Relaxed structures from a DFT study of P substituting for Sc at the Σ5 (310)[001] symmetric tilt grain boundary in L12 Al3Sc

They can include metastable forms and reference structures, such as a clean host or a free molecule. Learned potentials proposed many of the starting structures, and made any amorphous part.

A slab (Al132PSc43), relaxed in r2SCAN with the first 24 atoms held:
176
Lattice="8.1732 0 0 4.0866 12.923 0 0 0 42.1" pbc="T T F"
Al 3.065 2.261 19.645
Al 7.152 2.261 19.645
Al 3.065 8.894 19.55
Al 7.152 8.894 19.55
Sc 5.108 10.706 20.662
Sc 9.195 10.706 20.662
Al 7.152 12.741 20.888
Al 11.238 12.741 20.888
Sc 5.108 3.992 20.997
Sc 9.195 3.992 20.997
Al 3.065 6.126 21.046
Al 7.152 6.126 21.046
Al 3.065 8.679 22.084
Al 7.152 8.679 22.084
Al 3.065 2.187 22.296
Al 7.152 2.187 22.296
Al 5.108 6.667 22.637
Al 9.195 6.667 22.637
Al 1.022 0.276 22.675
Al 5.108 0.276 22.675
Al 3.065 4.716 23.289
Al 7.152 4.716 23.289
Sc 7.152 11.261 23.374
Sc 11.238 11.261 23.374
P 3.067 6.228 5.769
Al 5.314 6.813 6.407
Al 8.991 6.806 6.413
Sc 3.065 8.81 6.571
Sc 7.153 9.033 6.623
Al 5.177 4.323 7.501
Al 9.119 4.319 7.499
Al 5.068 10.812 7.561
Al 9.24 10.813 7.558
Al 7.152 12.458 8.032
Al 11.24 12.517 8.095
Al 3.068 6.286 8.206
Al 7.15 6.331 8.241
Sc 1.026 1.641 8.604
Sc 5.109 1.642 8.602
Al 5.091 8.233 8.76
Al 9.209 8.235 8.76
Al 3.064 3.65 9.242
Al 7.149 3.614 9.345
Al 7.154 10.032 9.399
Al 11.24 10.02 9.399
Al 5.11 11.98 10.041
Al 9.196 11.98 10.041
Sc 9.195 5.609 10.15
Sc 5.107 5.61 10.153
Al 3.065 1.007 10.591
Al 7.153 1.008 10.604
Al 3.066 7.524 10.776
Al 7.153 7.515 10.772
Al 1.028 2.962 11.28
Al 5.104 2.964 11.28
Sc 5.109 9.414 11.453
Sc 9.197 9.413 11.454
Al 3.066 4.885 12.009
Al 7.152 4.884 12.019
Al 7.153 11.371 11.985
Al 11.24 11.37 11.981
Sc 1.025 0.38 12.592
Sc 5.105 0.38 12.592
Al 5.112 6.843 12.719
Al 9.193 6.842 12.718
Al 3.066 2.321 13.255
Al 7.152 2.318 13.255
Al 3.065 8.781 13.361
Al 7.152 8.785 13.365
Sc 5.107 4.251 13.961
Sc 9.197 4.251 13.961
Al 5.109 10.735 13.969
Al 9.197 10.734 13.968
Al 3.066 6.2 14.623
Al 7.153 6.196 14.625
Al 7.152 12.668 14.568
Al 11.239 12.666 14.568
Al 1.021 1.677 15.206
Al 5.109 1.676 15.206
Sc 5.11 8.145 15.297
Sc 9.195 8.145 15.297
Al 3.066 3.625 15.895
Al 7.152 3.625 15.895
Al 7.152 10.089 15.927
Al 11.239 10.089 15.931
Sc 5.109 12.038 16.527
Sc 9.196 12.038 16.527
Al 5.107 5.563 16.609
Al 9.197 5.563 16.609
Al 3.065 1.029 17.146
Al 7.152 1.029 17.146
Al 3.065 7.457 17.23
Al 7.152 7.458 17.231
Sc 1.022 2.963 17.762
Sc 5.108 2.963 17.762
Al 5.11 9.495 17.879
Al 9.195 9.495 17.879
Al 7.153 11.413 18.506
Al 11.239 11.412 18.507
Al 3.066 4.864 18.62
Al 7.152 4.864 18.62
Al 1.021 0.451 19.175
Al 5.109 0.451 19.175
Sc 5.109 6.909 19.229
Sc 9.196 6.909 19.228
Al 1.022 2.924 23.931
Al 5.106 2.922 23.931
Al 5.109 9.308 23.864
Al 9.196 9.308 23.864
Sc 3.065 7.352 24.646
Sc 7.151 7.352 24.639
Al 3.064 0.917 24.688
Al 7.15 0.916 24.686
Al 5.109 5.429 25.29
Al 9.193 5.429 25.291
Al 5.11 11.903 25.281
Al 9.195 11.903 25.28
Al 7.151 9.943 25.92
Al 11.238 9.944 25.916
Sc 3.064 3.518 25.967
Sc 7.15 3.515 25.961
Al 1.019 1.564 26.591
Al 5.109 1.563 26.59
Al 5.111 8.009 26.577
Al 9.192 8.01 26.577
Sc 7.152 12.542 27.222
Sc 11.238 12.533 27.218
Al 3.064 6.081 27.255
Al 7.15 6.077 27.254
Al 5.111 4.146 27.911
Al 9.19 4.146 27.912
Al 5.11 10.596 27.867
Al 9.191 10.596 27.866
Al 7.151 2.205 28.547
Sc 7.151 8.646 28.538
Sc 3.065 8.66 28.52
Al 3.063 2.202 28.551
Al 1.022 0.28 29.171
Al 5.108 0.28 29.17
Al 5.101 6.725 29.202
Al 9.2 6.725 29.202
Al 7.151 11.244 29.818
Al 11.239 11.253 29.802
Sc 3.065 4.778 29.853
Sc 7.151 4.788 29.873
Al 1.026 2.856 30.515
Al 5.105 2.856 30.516
Al 5.105 9.291 30.466
Al 9.197 9.29 30.466
Sc 3.065 0.901 31.125
Sc 7.152 0.914 31.115
Al 3.064 7.346 31.228
Al 7.151 7.361 31.185
Al 5.112 11.906 31.747
Al 9.192 11.906 31.748
Al 5.049 5.44 31.901
Al 9.254 5.439 31.901
Sc 11.239 9.991 32.332
Sc 7.151 9.954 32.383
Al 3.064 3.524 32.527
Al 7.152 3.489 32.49
Al 5.053 7.994 33.05
Al 1.025 1.547 33.121
Al 5.106 1.547 33.121
Al 9.25 7.995 33.053
Sc 7.15 6.073 33.794
Al 11.238 12.49 33.84
Al 7.152 12.446 33.888
Al 5.078 10.713 34.246
Al 9.227 10.712 34.245
Al 5.058 4.155 34.317
Al 9.244 4.156 34.316
Sc 3.064 2.168 35.098
Sc 7.153 2.235 35.098
Al 0.998 0.216 35.585
Al 5.131 0.218 35.584

A slab (Al132PSc43), relaxed in r2SCAN with the first 24 atoms held:
176
Lattice="8.1732 0 0 4.0866 12.923 0 0 0 42.1" pbc="T T F"
Al 3.065 2.261 19.645
Al 7.152 2.261 19.645
Al 3.065 8.894 19.55
Al 7.152 8.894 19.55
Sc 5.108 10.706 20.662
Sc 9.195 10.706 20.662
Al 7.152 12.741 20.888
Al 11.238 12.741 20.888
Sc 5.108 3.992 20.997
Sc 9.195 3.992 20.997
Al 3.065 6.126 21.046
Al 7.152 6.126 21.046
Al 3.065 8.679 22.084
Al 7.152 8.679 22.084
Al 3.065 2.187 22.296
Al 7.152 2.187 22.296
Al 5.108 6.667 22.637
Al 9.195 6.667 22.637
Al 1.022 0.276 22.675
Al 5.108 0.276 22.675
Al 3.065 4.716 23.289
Al 7.152 4.716 23.289
Sc 7.152 11.261 23.374
Sc 11.238 11.261 23.374
Al 5.108 6.749 6.493
Al 9.195 6.75 6.496
Sc 3.064 8.951 6.646
Sc 7.151 8.951 6.646
Al 5.104 4.301 7.476
Al 9.191 4.3 7.475
Al 5.11 10.809 7.555
Al 9.197 10.805 7.565
Al 7.153 12.477 8.048
Al 11.239 12.478 8.048
Al 3.067 6.316 8.169
Al 7.152 6.316 8.169
Sc 1.024 1.638 8.608
Sc 5.111 1.638 8.607
Al 5.105 8.257 8.773
Al 9.192 8.256 8.775
Al 3.063 3.639 9.277
Al 7.15 3.64 9.277
Al 7.151 10.036 9.412
Al 11.241 10.037 9.412
Al 5.109 11.98 10.045
Al 9.195 11.981 10.048
Sc 5.108 5.612 10.135
Sc 9.195 5.611 10.134
Al 3.066 1.012 10.6
Al 7.152 1.012 10.6
Al 3.066 7.519 10.752
Al 7.153 7.519 10.752
Al 1.024 2.969 11.285
Al 5.111 2.968 11.285
Sc 5.109 9.42 11.468
Sc 9.196 9.419 11.467
Al 3.066 4.885 12.008
Al 7.153 4.885 12.008
Al 7.153 11.374 11.992
Al 11.239 11.374 11.992
Sc 1.023 0.382 12.595
Sc 5.11 0.382 12.596
Al 5.11 6.838 12.707
Al 9.196 6.838 12.707
Al 3.066 2.324 13.254
Al 7.153 2.324 13.254
Al 3.064 8.787 13.364
Al 7.151 8.787 13.364
Sc 5.109 4.253 13.964
Sc 9.196 4.253 13.965
Al 5.11 10.739 13.974
Al 9.197 10.738 13.974
Al 3.066 6.196 14.622
Al 7.153 6.196 14.622
Al 7.153 12.67 14.57
Al 11.24 12.67 14.57
Al 1.022 1.68 15.208
Al 5.109 1.68 15.208
Sc 5.109 8.145 15.291
Sc 9.196 8.145 15.291
Al 3.066 3.627 15.896
Al 7.152 3.627 15.897
Al 7.153 10.089 15.928
Al 11.239 10.089 15.929
Sc 5.109 12.041 16.53
Sc 9.196 12.041 16.53
Al 5.109 5.564 16.607
Al 9.195 5.564 16.607
Al 3.065 1.031 17.149
Al 7.152 1.031 17.148
Al 3.065 7.458 17.227
Al 7.152 7.46 17.228
Sc 1.022 2.965 17.763
Sc 5.109 2.965 17.763
Al 5.109 9.494 17.878
Al 9.195 9.494 17.878
Al 7.153 11.413 18.508
Al 11.239 11.413 18.508
Al 3.066 4.864 18.62
Al 7.152 4.864 18.62
Al 1.022 0.453 19.177
Al 5.109 0.453 19.177
Sc 5.108 6.908 19.226
Sc 9.196 6.908 19.226
Al 1.022 2.925 23.928
Al 5.106 2.924 23.927
Al 5.108 9.308 23.869
Al 9.196 9.308 23.867
Sc 7.152 7.359 24.64
Al 3.064 0.915 24.685
Al 7.15 0.915 24.684
Sc 3.065 7.355 24.654
Al 5.111 5.433 25.287
Al 9.191 5.434 25.287
Al 5.109 11.9 25.282
Al 9.195 11.9 25.282
Sc 7.15 3.518 25.95
Al 7.151 9.944 25.927
Al 11.239 9.944 25.928
Sc 3.064 3.521 25.96
Al 1.019 1.562 26.578
Al 5.109 1.562 26.577
Al 5.109 8.014 26.589
Al 9.194 8.014 26.589
Al 7.15 6.081 27.244
Sc 7.152 12.539 27.22
Sc 11.238 12.533 27.217
Al 3.064 6.089 27.262
Al 5.114 4.146 27.894
Al 9.187 4.145 27.893
Al 5.105 10.595 27.882
Al 9.198 10.595 27.882
Al 3.063 2.202 28.529
Al 7.152 2.203 28.528
Sc 7.152 8.644 28.556
Sc 3.065 8.656 28.571
Al 1.018 0.279 29.162
Al 5.112 0.279 29.162
Al 5.111 6.722 29.221
Al 9.191 6.722 29.221
Sc 3.064 4.763 29.822
Sc 7.151 4.781 29.833
Al 7.151 11.258 29.814
Al 11.239 11.256 29.824
Al 1.017 2.86 30.488
Al 5.113 2.86 30.489
Al 5.112 9.297 30.495
Al 9.19 9.296 30.495
Sc 3.064 0.931 31.086
Sc 7.152 0.916 31.093
Al 3.064 7.28 31.211
Al 7.153 7.355 31.176
Al 5.102 11.941 31.748
Al 9.201 11.94 31.748
Al 5.084 5.425 31.862
Al 9.219 5.423 31.86
Al 7.152 3.476 32.44
Sc 7.152 10.018 32.396
Sc 11.238 9.969 32.407
Al 3.063 3.555 32.477
Al 1.025 1.572 33.093
Al 5.105 1.57 33.094
Al 5.247 8.125 33.178
Al 9.054 8.129 33.185
P 3.063 7.497 33.634
Sc 7.151 6.008 33.784
Al 7.151 12.565 33.828
Al 11.238 12.515 33.854
Al 5.039 4.176 34.263
Al 9.263 4.18 34.265
Al 5.157 10.809 34.271
Al 9.147 10.809 34.271
Sc 3.063 2.232 35.075
Sc 7.153 2.294 35.074
Al 1.008 0.288 35.579
Al 5.12 0.289 35.581

A slab (Al132PSc43), relaxed in r2SCAN with the first 24 atoms held:
176
Lattice="8.1732 0 0 4.0866 12.923 0 0 0 42.1" pbc="T T F"
Al 3.065 2.261 19.645
Al 7.152 2.261 19.645
Al 3.065 8.894 19.55
Al 7.152 8.894 19.55
Sc 5.108 10.706 20.662
Sc 9.195 10.706 20.662
Al 7.152 12.741 20.888
Al 11.238 12.741 20.888
Sc 5.108 3.992 20.997
Sc 9.195 3.992 20.997
Al 3.065 6.126 21.046
Al 7.152 6.126 21.046
Al 3.065 8.679 22.084
Al 7.152 8.679 22.084
Al 3.065 2.187 22.296
Al 7.152 2.187 22.296
Al 5.108 6.667 22.637
Al 9.195 6.667 22.637
Al 1.022 0.276 22.675
Al 5.108 0.276 22.675
Al 3.065 4.716 23.289
Al 7.152 4.716 23.289
Sc 7.152 11.261 23.374
Sc 11.238 11.261 23.374
P 4.745 8.917 6.248
Al 5.137 6.585 6.524
Al 9.206 6.686 6.507
Sc 7.263 8.967 6.627
Al 5.123 4.224 7.479
Al 9.156 4.257 7.5
Al 5.084 10.85 7.637
Al 9.322 10.758 7.642
Al 7.186 12.425 8.028
Al 11.252 12.533 8.14
Al 3.044 6.187 8.19
Al 7.178 6.253 8.192
Sc 1.054 1.61 8.621
Sc 5.087 1.611 8.629
Al 5.125 8.223 8.715
Al 9.195 8.205 8.76
Al 3.059 3.626 9.304
Al 7.146 3.61 9.319
Al 7.164 10.02 9.396
Al 11.246 10.11 9.468
Sc 5.107 5.624 10.128
Sc 9.189 5.599 10.149
Al 5.135 12.02 10.102
Al 9.183 12.002 10.079
Al 3.061 1.03 10.643
Al 7.161 1.009 10.626
Al 3.052 7.518 10.702
Al 7.167 7.511 10.746
Al 1.018 2.966 11.304
Al 5.114 2.974 11.291
Sc 5.11 9.415 11.407
Sc 9.195 9.422 11.44
Al 3.067 4.891 12.016
Al 7.149 4.888 12.018
Al 7.149 11.37 12.017
Al 11.246 11.383 11.992
Sc 1.025 0.398 12.639
Sc 5.106 0.392 12.606
Al 5.114 6.848 12.688
Al 9.192 6.846 12.701
Al 3.067 2.335 13.267
Al 7.149 2.331 13.271
Al 3.066 8.793 13.344
Al 7.152 8.789 13.351
Sc 5.108 4.265 13.969
Sc 9.196 4.261 13.971
Al 5.107 10.732 13.964
Al 9.201 10.733 13.97
Al 3.064 6.2 14.625
Al 7.154 6.2 14.623
Al 7.154 12.669 14.58
Al 11.238 12.671 14.577
Al 1.025 1.687 15.221
Al 5.104 1.687 15.214
Sc 5.107 8.143 15.282
Sc 9.198 8.143 15.287
Al 3.066 3.634 15.906
Al 7.152 3.634 15.904
Al 7.153 10.087 15.922
Al 11.239 10.087 15.925
Sc 5.109 12.04 16.528
Sc 9.196 12.041 16.528
Al 5.109 5.569 16.606
Al 9.195 5.569 16.61
Al 3.065 1.032 17.154
Al 7.152 1.033 17.155
Al 3.065 7.461 17.227
Al 7.152 7.461 17.225
Sc 1.022 2.967 17.768
Sc 5.108 2.969 17.767
Al 5.109 9.493 17.873
Al 9.195 9.493 17.874
Al 7.153 11.412 18.506
Al 11.239 11.412 18.505
Al 3.065 4.866 18.624
Al 7.152 4.867 18.621
Al 1.021 0.453 19.179
Al 5.109 0.453 19.177
Sc 5.109 6.909 19.226
Sc 9.195 6.912 19.229
Al 1.021 2.923 23.929
Al 5.107 2.923 23.93
Al 5.109 9.308 23.863
Al 9.195 9.308 23.864
Sc 3.065 7.354 24.644
Sc 7.151 7.353 24.644
Al 3.064 0.915 24.686
Al 7.151 0.915 24.686
Al 5.108 5.429 25.287
Al 9.194 5.429 25.288
Al 5.109 11.904 25.281
Al 9.196 11.904 25.281
Al 7.152 9.945 25.919
Al 11.238 9.945 25.919
Sc 3.063 3.515 25.958
Sc 7.15 3.515 25.958
Al 1.021 1.564 26.587
Al 5.107 1.564 26.587
Al 5.108 8.012 26.576
Al 9.195 8.012 26.576
Al 3.063 6.079 27.248
Al 7.15 6.079 27.248
Sc 7.152 12.541 27.221
Sc 11.238 12.541 27.222
Al 5.107 4.146 27.904
Al 9.193 4.146 27.904
Al 5.108 10.597 27.869
Al 9.194 10.597 27.869
Al 3.064 2.208 28.544
Al 7.15 2.208 28.545
Sc 3.065 8.654 28.533
Sc 7.151 8.654 28.533
Al 1.022 0.276 29.169
Al 5.109 0.276 29.169
Al 5.108 6.726 29.18
Al 9.194 6.726 29.181
Al 7.152 11.249 29.813
Al 11.238 11.249 29.813
Sc 3.064 4.79 29.867
Sc 7.151 4.79 29.867
Al 1.022 2.849 30.499
Al 5.109 2.849 30.499
Al 5.108 9.301 30.47
Al 9.194 9.301 30.47
Sc 3.065 0.907 31.114
Sc 7.151 0.907 31.115
Al 3.064 7.376 31.182
Al 7.151 7.376 31.182
Al 5.109 11.906 31.744
Al 9.195 11.906 31.744
Al 5.108 5.421 31.834
Al 9.195 5.421 31.834
Sc 7.152 9.973 32.37
Sc 11.239 9.973 32.37
Al 3.064 3.471 32.478
Al 7.151 3.471 32.478
Al 1.022 1.52 33.117
Al 5.108 1.52 33.117
Al 5.107 8.034 33.09
Al 9.193 8.034 33.09
Sc 3.064 6.075 33.779
Sc 7.151 6.075 33.779
Al 7.151 12.476 33.857
Al 11.238 12.476 33.857
Al 5.108 4.101 34.297
Al 9.194 4.101 34.297
Al 5.11 10.724 34.255
Al 9.197 10.724 34.255
Sc 3.064 2.187 35.085
Sc 7.151 2.187 35.085
Al 1.02 0.212 35.593
Al 5.106 0.212 35.593
